Relaxed crystal structures

Li3AsO4 (I-42m), relaxed in PBE:
{"group": "I-42m", "cell": {"a": 4.469, "c": 8.644}, "sites": [["As", "2a", 0, 0, 0], ["Li", "2b", 0, 0, 0.5], ["Li", "4d", 0, 0.5, 0.25], ["O", "8i", 0.2212, 0.2212, 0.1155]]}
